Relaxed structures: amorphous Al65P24B11 oxide

A learned potential made each cell by melting and quenching, and DFT then relaxed it at 0 K.

A cell of the glass, with its volume free (Al24B4O62P8), relaxed in r2SCAN+rVV10:
98
Lattice="10.6454 0 0 0 10.6454 0 0 0 10.6454" pbc="T T T"
O 10.62 4.298 0.115
Al 5.919 6.961 0.16
Al 3.343 5.942 0.291
O 9.521 7.377 0.577
O 6.459 1.013 0.72
O 4.085 10.079 0.928
O 8.548 2.422 1.029
Al 5.907 10.004 1.03
O 4.834 5.414 1.056
O 10.105 10.632 1.155
O 2.215 6.917 1.32
Al 9.852 3.547 1.529
P 7.314 1.863 1.682
O 6.904 6.933 1.684
Al 8.712 6.524 1.764
O 0.498 2.434 2.143
O 6.486 3.086 2.232
O 1.92 4.687 2.174
O 9.073 4.934 2.211
Al 5.1 4.316 2.401
Al 0.256 0.688 2.489
P 1.978 6.128 2.608
Al 3.36 10.137 2.605
O 1.814 0.059 2.732
O 6.338 9.433 2.672
O 7.569 0.991 2.909
O 3.806 3.263 2.972
Al 1.81 3.179 3.148
Al 6.753 7.82 3.208
O 4.543 0.561 3.344
O 8.65 7.578 3.341
O 3.734 8.579 3.261
O 3.307 6.265 3.47
O 0.85 6.532 3.526
O 5.952 4.91 3.819
Al 6.234 0.236 3.859
B 3.465 7.564 4.03
O 8.753 3.013 4.071
O 0.401 3.967 4.098
O 10.27 0.663 4.236
Al 7.032 3.467 4.202
Al 4.132 2.039 4.256
O 2.323 2.194 4.536
B 9.795 3.622 4.636
O 10.523 8.9 4.573
O 5.969 2.071 4.705
P 9.296 7.931 4.726
O 6.111 7.402 4.792
Al 0.364 5.491 5.071
P 0.048 10.328 5.301
O 9.805 6.727 5.446
O 3.197 7.632 5.384
O 8.232 8.674 5.434
Al 6.08 5.693 5.513
O 6.245 10.271 5.535
O 1.518 10.387 5.691
O 7.126 4.27 5.804
O 9.743 4.274 5.859
O 1.888 5.514 5.937
Al 2.327 1.282 6.015
O 4.056 1.388 6.091
O 4.39 5.576 6.202
P 3.092 6.356 6.305
Al 6.619 8.535 6.293
Al 5.779 1.17 6.389
O 9.852 10.377 6.558
Al 8.374 3.573 6.907
O 6.961 6.573 6.977
O 7.204 2.118 7.17
O 1.481 1.942 7.34
O 5.2 8.47 7.479
O 9.675 2.458 7.558
O 2.828 6.953 7.681
O 7.485 9.172 7.799
Al 8.999 9.978 8.073
O 5.936 0.616 8.233
B 7.227 1.201 8.227
P 0.354 2.392 8.24
O 8.157 4.693 8.238
P 7.717 6.145 8.27
O 8.932 7.047 8.382
O 0.761 3.917 8.494
Al 3.906 8.005 8.529
Al 5.985 9.531 8.731
O 8.265 0.714 8.897
O 10.213 9.304 9.195
O 3.952 9.638 9.231
O 0.638 6.29 9.343
O 0.35 1.54 9.49
O 6.817 6.278 9.491
Al 10.04 7.551 9.64
P 0.918 4.855 9.744
O 4.255 7.107 10.003
O 2.403 4.75 10.094
Al 0.295 10.559 10.323
O 6.255 8.85 10.406
B 3.279 9.959 10.4
O 1.968 10.084 10.437

A cell of the glass, with its volume free (Al25B4O66P9), relaxed in r2SCAN+rVV10:
104
Lattice="10.9019 0 0 0 10.9019 0 0 0 10.9019" pbc="T T T"
O 6.212 1.84 0.322
O 2.537 5.277 0.265
Al 9.618 7.211 0.262
O 1.208 2.799 0.494
O 9.584 3.038 0.535
O 2.276 10.686 0.6
O 6.78 6.926 0.732
P 5.937 3.229 0.889
O 2.311 8.186 0.861
P 5.343 7.208 1.098
P 10.842 2.748 1.365
O 4.48 3.365 1.38
P 1.945 9.488 1.489
Al 3.507 4.843 1.717
O 4.795 6.019 1.87
O 9.188 7.512 1.891
O 0.485 9.527 1.882
O 10.729 1.38 1.971
O 6.933 3.495 2.019
O 5.273 8.445 1.982
O 0.09 3.823 2.431
Al 10.429 10.741 2.696
O 2.848 9.462 2.773
O 8.763 10.466 2.912
O 2.675 5.108 3.202
Al 7.675 3.913 3.522
Al 9.086 7.194 3.548
Al 10.666 5.028 3.619
O 8.893 5.174 3.623
Al 5.72 8.449 3.646
B 3.421 10.072 3.838
O 7.059 7.102 3.889
B 8.165 9.745 3.856
O 10.8 6.772 3.991
O 6.784 9.801 4.03
O 0.43 10.769 4.207
O 2.936 0.379 4.257
O 8.205 2.412 4.31
O 6.332 4.679 4.412
O 4.834 6.744 4.475
O 4.486 9.526 4.493
Al 3.283 5.795 4.648
O 1.357 2.129 4.685
O 8.86 8.792 4.653
P 6.244 6.13 4.807
P 1.514 0.641 4.891
O 0.576 4.722 5.146
O 6.31 1.167 5.438
P 7.785 1.55 5.499
Al 0.639 6.574 5.639
O 2.417 7.018 5.629
O 8.648 0.336 5.742
Al 1.753 3.508 5.657
Al 5.711 10.403 5.713
O 3.319 4.373 5.76
O 1.624 0.158 6.319
O 6.51 6.337 6.254
O 10.4 7.61 6.497
Al 8.637 9.354 6.514
O 6.795 9.298 6.596
O 7.936 2.616 6.697
O 4.512 10.761 6.994
O 3.164 2.299 7.126
O 0.941 3.166 7.222
B 9.434 6.886 7.154
O 1.144 5.848 7.337
Al 4.058 3.932 7.439
O 9.455 5.532 7.376
Al 2.64 6.637 7.424
O 8.366 7.704 7.434
Al 2.921 0.528 7.461
Al 6.589 7.646 7.495
O 5.809 3.553 7.692
Al 0.016 4.635 7.713
O 4.078 5.66 7.811
O 4.876 8.191 7.894
P 7.093 2.817 8.031
O 9.293 10.066 8.033
B 2.025 2.635 8.095
Al 4.635 9.806 8.537
O 6.797 1.447 8.561
O 1.723 1.432 8.779
O 2.917 10.208 8.816
O 8.072 3.572 8.929
O 2.666 3.677 8.889
O 6.352 6.533 8.936
Al 4.562 6.875 9.047
O 2.697 7.272 9.061
O 0.03 4.2 9.419
P 9.458 9.976 9.552
Al 1.658 0.025 9.837
O 5.705 10.204 9.791
O 0.009 10.377 9.899
Al 6.798 0.563 10.105
Al 9.319 4.111 10.083
O 9.184 8.578 10.091
O 8.5 0.072 10.243
Al 1.619 4.071 10.251
Al 7.035 5.792 10.322
O 8.748 5.688 10.519
Al 1.943 6.938 10.616
O 6.154 4.305 10.706
O 0.281 6.692 10.696
O 4.517 7.366 10.737

A cell of the glass, with its volume free (Al24B4O62P8), relaxed in r2SCAN+rVV10:
98
Lattice="10.5104 0 0 0 10.5104 0 0 0 10.5104" pbc="T T T"
P 8.411 4.513 0.05
Al 0.341 8.925 0.036
O 5.584 2.245 0.135
Al 0.492 5.753 0.07
O 9.236 5.866 0.064
Al 2.685 7.872 0.366
O 0.943 7.355 0.605
Al 0.031 2.455 0.693
O 9.243 1.207 0.979
O 0.779 4.257 0.996
P 3.826 5.196 1.275
O 4.486 0.618 1.399
B 5.207 1.775 1.377
O 5.319 5.419 1.447
Al 7.113 8.31 1.425
O 7.869 4.357 1.465
O 3.109 6.506 1.518
O 3.066 9.186 1.472
O 0.16 9.767 1.584
O 5.508 8.908 1.769
P 9.389 0.026 1.934
O 8.159 9.631 1.896
P 4.305 9.755 2.12
O 1.051 2.077 2.319
O 3.314 4.126 2.256
Al 6.785 5.413 2.334
Al 1.635 3.734 2.434
O 5.483 2.499 2.463
O 7.399 7.036 2.711
B 6.608 2.892 3.134
O 9.613 0.594 3.341
O 7.587 2.06 3.398
O 6.586 4.232 3.628
O 4.168 9.969 3.607
Al 0.796 1.068 3.88
O 0.804 4.232 3.912
O 0.712 6.684 3.884
O 9.081 5.409 4.275
Al 8.131 7.188 4.448
O 1.101 9.916 4.44
P 0.081 5.472 4.452
O 2.567 1.239 4.694
Al 8.69 1.789 4.73
O 3.206 5.713 4.713
O 2.554 8.047 4.66
Al 2.849 9.82 4.823
B 3.469 7.04 4.914
O 9.45 8.137 4.885
Al 0.669 8.239 4.881
O 10.424 2.182 5.057
Al 6.978 4.509 5.355
O 4.65 7.433 5.414
O 8.516 0.262 5.547
O 7.048 6.24 5.493
O 6.97 8.733 5.462
B 3.193 2.007 5.615
O 7.661 2.911 5.835
O 2.633 3.273 5.848
Al 0.824 3.366 6.001
O 5.406 3.945 5.983
Al 3.808 4.693 5.972
O 0.393 5.199 6.037
P 7.505 9.942 6.246
O 4.305 1.606 6.307
Al 5.998 7.475 6.445
O 6.275 0.412 6.47
Al 6.038 2.342 6.553
O 3.087 9.801 6.635
O 0.957 7.984 6.826
Al 4.627 10.399 7.255
O 3.57 5.435 7.451
Al 0.294 6.474 7.512
O 8 9.452 7.582
O 0.998 0.436 7.666
O 0.534 2.893 7.653
O 5.299 8.827 7.716
Al 1.727 9.341 7.735
O 9.187 6.521 7.963
O 6.352 6.666 7.997
O 6.275 2.417 8.301
O 9.32 1.257 8.449
P 0.303 1.575 8.408
O 4.601 0.672 8.88
O 1.273 5.84 8.942
Al 3.094 5.719 8.998
Al 7.823 6.506 8.985
Al 8.473 10.347 9.023
Al 5.47 7.748 9.084
P 5.853 1.412 9.35
O 7.345 4.842 9.546
O 1.806 9.014 9.493
O 3.851 7.267 9.628
O 6.942 0.402 9.706
O 0.882 1.723 9.822
O 9.361 9.137 9.803
O 9.298 3.362 10.212
O 6.887 7.665 10.263
O 3.529 4.689 10.358
